Relaxed crystal structures

GePoO4 (I41/amd), relaxed in r2SCAN:
{"group": "I4_1/amd", "origin": 2, "cell": {"a": 7.042, "c": 6.44}, "sites": [["Po", "4a", 0, 0.75, 0.125], ["Ge", "4b", 0, 0.25, 0.375], ["O", "16h", 0, 0.0681, 0.1888]]}

BiNbO4 (I41/amd), relaxed in r2SCAN:
{"group": "I4_1/amd", "origin": 2, "cell": {"a": 7.438, "c": 6.796}, "sites": [["Bi", "4a", 0, 0.75, 0.125], ["Nb", "4b", 0, 0.25, 0.375], ["O", "16h", 0, 0.061, 0.1986]]}

SbAsO4 (I41/amd), relaxed in r2SCAN:
{"group": "I4_1/amd", "origin": 2, "cell": {"a": 7.149, "c": 6.382}, "sites": [["Sb", "4a", 0, 0.75, 0.125], ["As", "4b", 0, 0.25, 0.375], ["O", "16h", 0, 0.0696, 0.2021]]}

TlReO4 (I41/amd), relaxed in r2SCAN:
{"group": "I4_1/amd", "origin": 2, "cell": {"a": 8.21, "c": 7.445}, "sites": [["Tl", "4a", 0, 0.75, 0.125], ["Re", "4b", 0, 0.25, 0.375], ["O", "16h", 0, 0.0798, 0.2379]]}
